Relaxed point defects in Mn3Ge5 (P-4n2)

Each is one defect in a periodic cell, named by the atoms that it adds and removes. Nearby atoms may have rearranged, and its site needn't be the most stable one. Unless it was free, the lattice is the bulk crystal's, which may come from another functional.

Sb in place of one Mn atom (Ge40Mn23Sb, net moment 2.5 μB), relaxed in r2SCAN:
64
Lattice="0 0 -14.1837 5.8266 5.8266 14.1837 5.8266 -5.8266 14.1837" pbc="T T T"
Mn 0 0 -9.5
Mn 2.913 -2.913 -7.063
Ge 1.56 -0.94 -6.373
Ge 1.969 1.684 -5.061
Mn 0 0 -4.684
Mn 2.963 0.017 -3.549
Mn 2.913 -2.913 -2.45
Ge 1.146 1.084 -2.439
Mn 2.913 2.913 -2.284
Ge 4.724 -1.037 -2.225
Ge 3.817 1.058 -0.917
Ge 2.163 -1.757 -0.459
Sb 0 0 0
Ge 4.069 3.663 0.459
Ge 4.769 -2.01 0.917
Mn 2.927 -0.084 1.211
Ge 4.79 1.102 2.225
Mn 2.913 -2.913 2.284
Ge 4.743 -4.681 2.439
Mn 2.913 2.913 2.45
Mn 5.809 -2.864 3.549
Mn 5.844 2.864 3.549
Ge 3.882 -1.075 3.629
Ge 1.868 1.091 3.57
Mn 5.827 0 4.654
Ge 7.569 -1.943 4.973
Ge 4.084 1.943 4.973
Ge 4.143 -3.857 5.061
Ge 7.51 3.857 5.061
Mn 2.909 -0.011 5.877
Ge 6.767 -4.266 6.373
Ge 4.891 -1.538 6.399
Ge 6.762 1.538 6.399
Ge 4.887 4.266 6.373
Mn 2.913 2.913 7.063
Ge 7.365 -0.936 7.784
Ge 4.289 0.936 7.784
Mn 5.837 -2.917 8.306
Mn 5.816 2.917 8.306
Ge 3.884 -1.742 9.211
Ge 7.769 1.742 9.211
Mn 5.827 0 9.529
Ge 4.736 -3.959 10.613
Ge 6.901 -1.945 10.555
Mn 8.69 -0.017 10.634
Ge 4.752 1.945 10.555
Ge 6.918 3.959 10.613
Ge 10.507 -1.084 11.745
Ge 6.929 1.037 11.959
Mn 5.911 -2.9 12.973
Mn 5.743 2.9 12.973
Ge 7.837 -1.058 13.267
Ge 9.49 1.757 13.725
Mn 5.827 0 14.184
Ge 7.584 -3.663 14.643
Ge 6.884 2.01 15.101
Mn 8.726 0.084 15.395
Ge 6.863 -1.102 16.408
Ge 6.911 4.681 16.622
Ge 9.786 -1.091 17.754
Ge 7.772 1.075 17.813
Mn 8.744 0.011 20.061
Ge 10.093 0.94 21.995
Ge 9.684 -1.684 23.307

Sb in place of one Ge atom (Ge39Mn24Sb), relaxed in r2SCAN:
64
Lattice="0 0 -14.1837 5.8266 5.8266 14.1837 5.8266 -5.8266 14.1837" pbc="T T T"
Mn 0.025 0.016 -13.811
Ge 1.988 -1.758 -9.341
Mn 2.9 -2.9 -6.739
Mn 2.91 2.904 -6.724
Ge 1.056 -0.962 -6.598
Ge 1.967 1.23 -5.185
Mn 2.924 0 -3.152
Mn 2.923 -2.914 -1.942
Mn 2.925 2.915 -1.944
Ge 4.026 0.971 -0.951
Ge 1.848 -0.954 -0.942
Ge 3.997 -1.928 0.441
Mn 5.845 0.003 0.361
Ge 3.985 3.908 0.47
Mn 2.946 -0.014 1.431
Ge 4.858 -4.078 1.824
Ge 4.889 1.663 1.909
Ge 4.345 -0.922 3.304
Sb 1.444 0.905 3.314
Mn 5.838 2.915 3.928
Mn 5.788 -2.856 3.96
Ge 3.884 1.726 4.814
Mn 5.803 0.011 5.121
Ge 6.859 -3.853 6.213
Ge 4.749 -1.927 6.175
Ge 6.891 1.904 6.204
Ge 4.733 3.89 6.196
Mn 2.897 0.015 6.306
Ge 6.908 -0.98 7.6
Ge 4.73 0.976 7.611
Mn 5.824 -2.913 8.612
Mn 5.826 2.913 8.613
Ge 3.859 -1.248 9.005
Ge 7.792 1.254 9.002
Mn 5.83 -0.001 9.816
Ge 4.366 -3.853 10.416
Ge 7.303 -1.976 10.409
Ge 4.356 1.973 10.407
Ge 7.301 3.856 10.413
Mn 8.745 -0.001 11.033
Ge 6.781 -4.57 11.824
Ge 4.891 -1.269 11.826
Ge 6.783 1.279 11.821
Ge 4.891 4.554 11.819
Ge 7.651 -0.974 13.225
Ge 9.865 0.969 13.213
Mn 5.839 -2.923 13.4
Mn 5.849 2.927 13.413
Ge 7.733 -3.859 14.611
Ge 7.699 1.894 14.619
Mn 8.77 0.011 15.735
Ge 6.76 4.047 15.987
Ge 6.784 -1.663 16.091
Mn 8.783 -2.856 16.891
Mn 8.735 2.915 16.923
Ge 10.248 -0.926 17.525
Ge 7.272 0.943 17.503
Ge 7.788 -1.635 18.916
Ge 9.682 1.64 18.917
Mn 11.632 -0.016 19.417
Mn 8.731 0.002 20.496
Ge 10.566 0.978 21.776
Ge 9.685 -1.242 23.179
Mn 11.651 0 24

One Mn vacancy (Ge40Mn23, net moment 0.3 μB), relaxed in r2SCAN:
63
Lattice="0 0 -14.1837 5.8266 5.8266 14.1837 5.8266 -5.8266 14.1837" pbc="T T T"
Ge 1.5 -0.962 -6.314
Ge 1.843 1.834 -5.002
Mn 0.081 0.036 -4.512
Mn 2.913 0 -3.543
Mn 2.92 -2.877 -2.226
Ge 4.784 -0.969 -2.187
Ge 1.043 0.969 -2.187
Mn 2.907 2.877 -2.226
Ge 4.823 4.804 -2.243
Ge 1.942 -1.194 -0.73
Ge 3.885 1.194 -0.73
Mn 5.835 -0.002 0.112
Ge 4.283 -1.972 0.646
Ge 4.248 3.858 0.627
Mn 2.913 0 1.341
Ge 4.885 -4.461 2.035
Ge 4.882 1.332 2.053
Mn 2.916 -2.904 2.565
Mn 2.911 2.904 2.565
Ge 4.062 -0.951 3.521
Ge 1.765 0.951 3.521
Mn 5.827 2.913 3.721
Mn 5.827 -2.913 3.772
Ge 7.771 -1.873 4.866
Mn 5.864 -0.008 4.902
Ge 3.939 1.91 4.925
Ge 7.714 3.917 4.925
Mn 2.913 0 6.056
Ge 6.844 -4.082 6.288
Ge 4.809 -1.745 6.288
Ge 6.719 1.766 6.355
Ge 4.934 4.061 6.355
Mn 8.704 -2.833 7.19
Mn 8.776 2.833 7.19
Ge 6.906 -1.07 7.68
Ge 4.327 0.962 7.87
Mn 5.827 2.913 8.431
Ge 7.779 1.415 8.993
Ge 3.984 -1.834 9.181
Mn 5.746 -0.036 9.672
Ge 4.683 2.023 10.508
Ge 6.97 3.804 10.508
Ge 4.659 -3.931 10.576
Ge 6.994 -1.896 10.576
Mn 8.74 0 10.806
Ge 6.83 1.022 11.94
Mn 5.827 -2.913 13.087
Mn 5.827 2.913 13.14
Ge 7.789 -1.152 13.345
Ge 9.691 1.152 13.345
Mn 11.645 0.002 14.296
Ge 7.37 -3.854 14.83
Ge 7.406 1.968 14.811
Mn 8.74 0 15.52
Ge 6.768 -1.365 16.219
Ge 6.772 4.495 16.237
Ge 9.932 -0.973 17.594
Ge 7.547 0.973 17.594
Ge 9.709 1.873 19.05
Mn 11.616 0.008 19.086
Mn 8.74 0 20.403
Ge 10.574 1.07 21.864
Ge 9.701 -1.415 23.177

One Ge vacancy (Ge39Mn24, net moment 0.1 μB), relaxed in r2SCAN:
63
Lattice="0 0 -14.1837 5.8266 5.8266 14.1837 5.8266 -5.8266 14.1837" pbc="T T T"
Ge 1.44 -0.911 -6.62
Ge 1.898 1.565 -5.243
Mn 2.93 0.031 -3.585
Mn 2.911 -2.91 -2.495
Mn 2.924 2.925 -2.416
Ge 4.678 -0.946 -2.133
Ge 1.236 0.967 -2.084
Ge 1.965 -1.45 -0.706
Ge 3.894 1.459 -0.66
Ge 4.526 -1.977 0.71
Ge 4.67 3.86 0.8
Mn 2.922 -0.01 1.092
Ge 4.862 -4.772 2.184
Ge 0.99 -0.986 2.243
Ge 4.847 1.071 2.17
Mn 2.931 2.879 2.256
Mn 5.827 2.921 3.441
Mn 5.803 -2.909 3.503
Ge 3.922 -1.054 3.522
Ge 1.899 1.331 3.899
Mn 5.812 0.022 4.633
Mn 5.841 5.781 4.552
Ge 7.631 3.764 4.878
Ge 4.133 -3.871 5.019
Ge 4.215 1.975 5.067
Ge 7.272 -2.01 5.287
Mn 2.949 -0.057 5.764
Ge 6.808 1.458 6.427
Ge 4.891 4.377 6.385
Ge 4.893 -1.467 6.471
Mn 2.914 -2.883 7.052
Ge 4.223 0.938 7.788
Ge 7.62 -0.858 7.973
Mn 5.812 2.89 8.224
Mn 5.842 -2.874 8.302
Ge 3.817 -1.806 9.223
Ge 7.777 1.915 9.307
Mn 5.829 -0.009 9.421
Mn 8.745 0.014 10.511
Ge 6.82 -1.933 10.61
Ge 4.868 -3.967 10.672
Ge 4.842 1.838 10.686
Ge 6.797 4.039 10.705
Ge 10.364 -0.939 12.138
Ge 7.075 0.934 12.1
Mn 5.821 -2.928 12.925
Mn 5.837 2.924 12.894
Ge 9.669 1.451 13.515
Ge 7.79 -1.463 13.56
Mn 5.822 -5.814 14.116
Mn 5.834 -0.013 14.147
Ge 7.054 -3.881 14.947
Ge 7.082 1.975 14.936
Mn 8.736 -0.006 15.349
Ge 6.794 -1.128 16.334
Mn 8.742 2.898 16.532
Ge 7.778 0.995 17.733
Ge 9.641 -1.11 17.816
Mn 8.739 -0.031 19.99
Mn 8.776 -2.858 21.276
Ge 9.956 0.953 22.026
Ge 9.741 -1.867 23.516
Mn 11.626 -0.011 23.54
